Relaxed point defects in Hf5Al2C3 (R-3m)

Each is one defect in a periodic cell, named by the atoms that it adds and removes. Nearby atoms may have rearranged, and its site needn't be the most stable one. Unless it was free, the lattice is the bulk crystal's, which may come from another functional.

One interstitial Cl atom (Al14C21ClHf35), relaxed in r2SCAN with the lattice free:
71
Lattice="-8.2102 -2.8441 0.0001 6.5682 -5.6882 -0.0002 24.6307 -4.7401 17.0883" pbc="T T T"
C -1.615 -6.653 1.321
C 1.667 -6.65 1.341
C 4.953 -6.647 1.321
C -3.259 -3.806 1.314
C 0.025 -3.806 1.341
C 3.309 -3.806 1.341
C 1.663 -0.962 1.321
Hf 3.327 -7.612 2.493
Hf 6.581 -7.582 2.518
Hf -1.638 -4.763 2.493
Hf 1.667 -4.754 2.481
Hf 4.97 -4.752 2.518
Hf 8.227 -4.772 2.518
Hf 3.312 -1.887 2.493
Al 4.992 -8.708 4.919
Al 8.286 -7.889 4.924
Al 3.853 -6.074 4.924
Al 6.593 -5.702 4.913
Al 9.997 -5.585 4.919
Cl 1.666 -4.754 4.895
Al 7.639 -3.143 4.924
Al 4.789 -2.813 4.919
Hf 6.576 -7.581 7.298
Hf 9.886 -7.573 7.328
Hf 13.135 -7.602 7.328
Hf 16.445 -7.597 7.313
Hf 8.229 -4.776 7.298
Hf 11.536 -4.773 7.328
Hf 4.974 -4.746 7.298
C 9.874 -9.496 8.544
C 14.807 -6.651 8.543
C 9.876 -3.801 8.543
C 13.164 -9.495 8.566
C 8.232 -6.652 8.566
C 11.519 -6.649 8.585
C 13.16 -3.802 8.566
Hf 11.514 -8.552 9.812
Hf 14.8 -8.551 9.797
Hf 18.094 -8.545 9.797
Hf 6.593 -5.701 9.801
Hf 9.873 -5.694 9.812
Hf 13.17 -5.702 9.812
Hf 16.442 -5.696 9.797
Al 14.796 -10.434 12.131
Al 18.088 -10.43 12.131
Al 13.171 -7.604 12.131
Al 16.445 -7.598 12.124
Al 19.726 -7.608 12.131
Al 14.813 -4.751 12.131
Al 18.077 -4.759 12.131
Hf 19.729 -11.389 14.476
Hf 14.805 -8.546 14.475
Hf 18.086 -8.544 14.475
Hf 21.371 -8.546 14.476
Hf 24.655 -8.547 14.476
Hf 16.445 -5.704 14.475
Hf 19.731 -5.702 14.476
C 21.37 -12.339 15.649
C 19.729 -9.493 15.65
C 23.013 -9.495 15.65
C 26.298 -9.494 15.648
C 24.657 -6.651 15.649
C 18.087 -6.648 15.649
C 21.372 -6.65 15.65
Hf 21.37 -10.445 17.029
Hf 24.652 -10.449 17.036
Hf 27.947 -10.442 17.036
Hf 16.445 -7.598 17.035
Hf 19.728 -7.596 17.029
Hf 23.016 -7.598 17.029
Hf 26.294 -7.592 17.036
